Relaxed structures: Pbam Y4C5(100) on Fm-3m Li2S(110)

3 cells of Y4C5(100) on 6 of Li2S(110), with [001] along [001]; the film is strained by +3.1% and +0.6% in the plane and −1.2% along its normal. The learned potential PET-MAD placed the film on the substrate, for up to three pairs of terminations. DFT then relaxed up to 6 Å on each side of the interface, with the rest of the substrate held and the rest of the film rigid, and the same atoms of each slab alone.

The interface (60 C, 108 Li, 54 S and 48 Y atoms), relaxed in r2SCAN+rVV10:
270
Lattice="0 11.3196 0 -12.0062 0 0 0 0 44.8" pbc="T T F"
S -12.002 0 7.005
S -8 0 7.005
S -3.998 0 7.005
S -12.002 5.66 7.005
S -8 5.66 7.005
S -3.998 5.66 7.005
Li -10.003 1.264 7.076
Li -6.001 1.264 7.076
Li -1.999 1.264 7.076
Li -10.003 4.395 7.069
Li -6.001 4.395 7.069
Li -1.998 4.395 7.069
Li -10.003 6.924 7.076
Li -6.001 6.924 7.076
Li -1.999 6.924 7.076
Li -10.003 10.054 7.069
Li -6.001 10.054 7.069
Li -1.998 10.054 7.069
S -10.004 2.831 8.935
S -6.002 2.831 8.935
S -2 2.831 8.935
S -10.004 8.49 8.935
S -6.002 8.49 8.935
S -2 8.49 8.935
Li -8.004 1.399 8.977
Li -4.002 1.399 8.977
Li 0 1.399 8.977
Li -8.004 4.262 8.978
Li -4.002 4.262 8.978
Li 0 4.262 8.978
Li -8.004 7.059 8.977
Li -4.002 7.059 8.977
Li 0 7.059 8.977
Li -8.004 9.922 8.978
Li -4.002 9.922 8.978
Li 0 9.922 8.978
S -12.005 0 10.983
S -8.003 0 10.983
S -4.001 0 10.983
Li -10.005 1.413 10.966
Li -6.003 1.413 10.966
Li -2.001 1.413 10.966
Li -10.003 4.248 10.965
Li -6.001 4.248 10.965
Li -1.999 4.248 10.965
S -12.005 5.66 10.983
S -8.003 5.66 10.983
S -4.001 5.66 10.983
Li -10.005 7.073 10.966
Li -6.003 7.073 10.966
Li -2.001 7.073 10.966
Li -10.003 9.908 10.965
Li -6.001 9.908 10.965
Li -1.999 9.908 10.965
Li -8.004 1.415 12.957
Li -4.002 1.415 12.957
Li 0 1.415 12.957
S -10.005 2.83 12.957
S -6.003 2.83 12.957
S -2.001 2.83 12.957
Li -8.004 4.245 12.957
Li -4.002 4.245 12.957
Li 0 4.245 12.957
Li -8.004 7.075 12.957
Li -4.002 7.075 12.957
Li 0 7.075 12.957
S -10.005 8.49 12.957
S -6.003 8.49 12.957
S -2.001 8.49 12.957
Li -8.004 9.905 12.957
Li -4.002 9.905 12.957
Li 0 9.905 12.957
S -8.004 0 14.958
S -4.002 0 14.958
S 0 0 14.958
Li -10.005 1.415 14.958
Li -6.003 1.415 14.958
Li -2.001 1.415 14.958
Li -10.005 4.245 14.958
Li -6.003 4.245 14.958
Li -2.001 4.245 14.958
S -8.004 5.66 14.958
S -4.002 5.66 14.958
S 0 5.66 14.958
Li -10.005 7.075 14.958
Li -6.003 7.075 14.958
Li -2.001 7.075 14.958
Li -10.005 9.905 14.958
Li -6.003 9.905 14.958
Li -2.001 9.905 14.958
Li -8.004 1.415 16.959
Li -4.002 1.415 16.959
Li 0 1.415 16.959
S -10.005 2.83 16.959
S -6.003 2.83 16.959
S -2.001 2.83 16.959
Li -8.004 4.245 16.959
Li -4.002 4.245 16.959
Li 0 4.245 16.959
Li -8.004 7.075 16.959
Li -4.002 7.075 16.959
Li 0 7.075 16.959
S -10.005 8.49 16.959
S -6.003 8.49 16.959
S -2.001 8.49 16.959
Li -8.004 9.905 16.959
Li -4.002 9.905 16.959
Li 0 9.905 16.959
Li -10.003 1.396 18.936
Li -10.063 4.28 18.915
S -0.022 5.676 18.909
Li -10.022 7.082 18.939
Li -10.01 9.928 18.938
S -4.015 11.301 18.926
Li -5.982 1.409 18.95
Li -1.997 1.399 18.965
Li -2.035 4.217 18.979
Li -5.922 4.261 18.969
S -7.993 5.681 18.982
S -3.995 5.665 18.989
Li -5.954 7.079 19.009
Li -2.045 7.092 19.006
Li -5.973 9.889 18.97
Li -2.002 9.885 19.005
S -11.999 11.308 18.958
S -7.975 11.309 18.956
Li -8.008 4.049 20.636
Li -7.928 1.367 20.923
Li -3.958 1.392 20.922
S -9.963 2.837 20.863
S -2 2.758 20.945
Li -0.113 4.199 20.887
Li -0.063 7.163 20.863
S -9.96 8.544 20.877
Li -7.912 9.896 20.931
Li -0.017 1.442 20.95
S -6.04 2.852 21.001
Li -8.007 7.112 20.962
Li -3.96 9.933 20.975
Li -0.072 9.952 21.045
Li -3.908 4.201 21.116
Li -3.976 7.012 21.131
S -6.01 8.44 21.104
S -2.027 8.512 21.09
S -11.888 5.69 22.625
Li -9.757 10.011 22.73
Li -9.671 1.52 22.805
Li -9.922 4.319 22.762
Li -10.039 7.229 22.808
S -4.06 0.062 22.852
Li -5.922 1.389 22.949
Li -6.279 4.392 22.897
Li -5.907 10.042 22.938
S -7.872 0.02 23.034
S -11.783 0.151 22.953
S -4.286 5.52 23.019
Li -2.253 1.528 23.208
Li -6.041 7.009 23.174
Li -2.127 6.341 23.43
Li -2.457 9.808 23.382
S -8.211 5.857 23.692
Li -3.406 4.245 24.92
Y -11.624 2.116 25.031
Y -11.634 9.688 25.06
Y -11.584 5.859 25.171
C -2.007 2.247 25.46
C -1.986 9.585 25.523
C -1.897 5.861 25.663
Y -8.735 0.245 25.794
Y -8.713 3.979 25.915
Y -8.757 7.77 25.913
C -3.084 2.246 26.16
C -3.069 9.634 26.196
C -3 5.872 26.333
C -11.101 0.243 26.486
C -11.028 3.965 26.576
C -11.055 7.796 26.584
Y -1.519 0.257 27.205
Y -1.458 7.76 27.296
C -8.285 2.066 27.388
C -6.973 2.113 27.375
Y -1.401 4.003 27.359
C -8.28 5.89 27.401
C -6.966 5.885 27.425
C -8.291 9.708 27.361
C -6.98 9.661 27.364
Y -10.603 2.082 28.162
Y -4.6 2.138 28.16
Y -10.587 5.887 28.213
Y -4.596 5.884 28.194
Y -10.61 9.689 28.16
Y -4.609 9.653 28.164
C -2.259 9.678 28.944
C -2.262 2.097 28.954
C -2.239 5.889 29.003
Y -7.432 0.228 29.098
C -0.935 2.07 29.069
Y -7.43 3.998 29.112
C -0.913 5.899 29.109
Y -7.43 7.777 29.104
C -0.939 9.697 29.072
C -5.123 0.226 29.814
C -5.122 3.995 29.834
C -5.122 7.78 29.829
C -9.252 2.105 30.41
C -9.251 5.883 30.414
C -9.249 9.661 30.398
Y -2.816 0.229 30.491
Y -2.816 3.991 30.512
Y -2.813 7.782 30.507
C -7.968 2.115 30.704
C -7.968 5.889 30.704
C -7.968 9.662 30.704
Y -5.655 2.112 31.406
Y -5.655 5.886 31.406
Y -5.655 9.659 31.406
Y -11.661 2.108 31.479
Y -11.661 5.882 31.479
Y -11.661 9.655 31.479
C -1.963 2.112 32.178
C -1.963 5.885 32.178
C -1.963 9.658 32.178
Y -8.802 0.214 32.359
C -3.268 2.113 32.423
Y -8.802 3.987 32.359
C -3.268 5.886 32.423
Y -8.802 7.761 32.359
C -3.268 9.66 32.423
C -11.123 0.218 33.069
C -11.123 3.991 33.069
C -11.123 7.764 33.069
C -6.996 2.107 33.734
C -6.996 5.88 33.734
C -6.996 9.654 33.734
Y -1.464 0.222 33.751
Y -1.464 3.996 33.751
Y -1.464 7.769 33.751
C -8.304 2.109 33.938
C -8.304 5.883 33.938
C -8.304 9.656 33.938
Y -10.651 2.108 34.704
Y -4.629 2.113 34.678
Y -10.651 5.881 34.704
Y -4.629 5.886 34.678
Y -10.651 9.654 34.704
Y -4.629 9.659 34.678
C -2.363 2.116 35.411
C -2.363 5.889 35.411
C -2.363 9.662 35.411
C -1.036 2.11 35.456
C -1.036 5.883 35.456
C -1.036 9.656 35.456
Y -7.503 0.223 35.61
Y -7.503 3.996 35.61
Y -7.503 7.77 35.61
C -5.099 0.225 36.39
C -5.099 3.999 36.39
C -5.099 7.772 36.39
C -8.993 2.112 36.606
C -8.993 5.885 36.606
C -8.993 9.659 36.606
Y -2.738 0.227 36.893
Y -2.738 4 36.893
Y -2.738 7.774 36.893
C -7.893 2.11 37.243
C -7.893 5.883 37.243
C -7.893 9.656 37.243
Y -5.569 2.111 37.856
Y -5.569 5.884 37.856
Y -5.569 9.658 37.856

The strained slab of Pbam Y4C5(100) alone (60 C and 48 Y atoms), relaxed in r2SCAN+rVV10:
108
Lattice="0 11.3196 0 -12.0062 0 0 0 0 25.92" pbc="T T F"
Y -11.563 2.102 6.539
Y -11.563 5.875 6.539
Y -11.563 9.648 6.539
C -1.864 2.102 7.118
C -1.864 5.875 7.118
C -1.864 9.648 7.118
Y -8.717 0.216 7.475
Y -8.717 3.989 7.475
Y -8.717 7.762 7.475
C -2.962 2.102 7.758
C -2.962 5.875 7.758
C -2.962 9.648 7.758
C -11.043 0.215 7.961
C -11.043 3.989 7.961
C -11.043 7.762 7.961
Y -1.43 0.215 8.782
Y -1.43 3.988 8.782
Y -1.43 7.761 8.782
C -8.26 2.102 8.923
C -6.941 2.102 8.932
C -8.26 5.876 8.923
C -6.941 5.875 8.932
C -8.26 9.649 8.923
C -6.941 9.648 8.932
Y -10.572 2.102 9.688
Y -4.565 2.101 9.691
Y -10.572 5.875 9.688
Y -4.565 5.874 9.691
Y -10.572 9.649 9.688
Y -4.565 9.647 9.691
C -2.203 2.1 10.498
C -2.203 5.874 10.498
C -2.203 9.647 10.498
Y -7.399 0.215 10.626
C -0.881 2.1 10.611
Y -7.399 3.988 10.626
C -0.881 5.873 10.611
Y -7.399 7.761 10.626
C -0.881 9.647 10.611
C -5.073 0.214 11.347
C -5.073 3.987 11.347
C -5.073 7.76 11.347
C -9.201 2.098 11.9
C -9.201 5.871 11.9
C -9.201 9.644 11.9
Y -2.772 0.213 12.022
Y -2.772 3.986 12.022
Y -2.772 7.76 12.022
C -7.925 2.102 12.225
C -7.925 5.875 12.225
C -7.925 9.649 12.225
Y -5.612 2.099 12.927
Y -5.612 5.872 12.927
Y -5.612 9.646 12.927
Y -11.617 2.095 13
Y -11.617 5.868 13
Y -11.617 9.642 13
C -1.92 2.098 13.699
C -1.92 5.872 13.699
C -1.92 9.645 13.699
Y -8.759 0.201 13.881
C -3.225 2.1 13.944
Y -8.759 3.974 13.881
C -3.225 5.873 13.944
Y -8.759 7.747 13.881
C -3.225 9.646 13.944
C -11.079 0.205 14.59
C -11.079 3.978 14.59
C -11.079 7.751 14.59
Y -1.421 0.209 15.272
C -6.953 2.094 15.255
Y -1.421 3.982 15.272
C -6.953 5.867 15.255
Y -1.421 7.755 15.272
C -6.953 9.64 15.255
C -8.261 2.096 15.459
C -8.261 5.869 15.459
C -8.261 9.643 15.459
Y -10.608 2.094 16.225
Y -4.586 2.099 16.199
Y -10.608 5.868 16.225
Y -4.586 5.872 16.199
Y -10.608 9.641 16.225
Y -4.586 9.646 16.199
C -2.32 2.103 16.933
C -2.32 5.876 16.933
C -2.32 9.649 16.933
C -0.993 2.097 16.977
C -0.993 5.87 16.977
C -0.993 9.643 16.977
Y -7.46 0.21 17.131
Y -7.46 3.983 17.131
Y -7.46 7.756 17.131
C -5.056 0.212 17.911
C -5.056 3.985 17.911
C -5.056 7.758 17.911
C -8.95 2.099 18.127
C -8.95 5.872 18.127
C -8.95 9.645 18.127
Y -2.695 0.214 18.414
Y -2.695 3.987 18.414
Y -2.695 7.76 18.414
C -7.849 2.097 18.764
C -7.849 5.87 18.764
C -7.849 9.643 18.764
Y -5.526 2.098 19.377
Y -5.526 5.871 19.377
Y -5.526 9.644 19.377
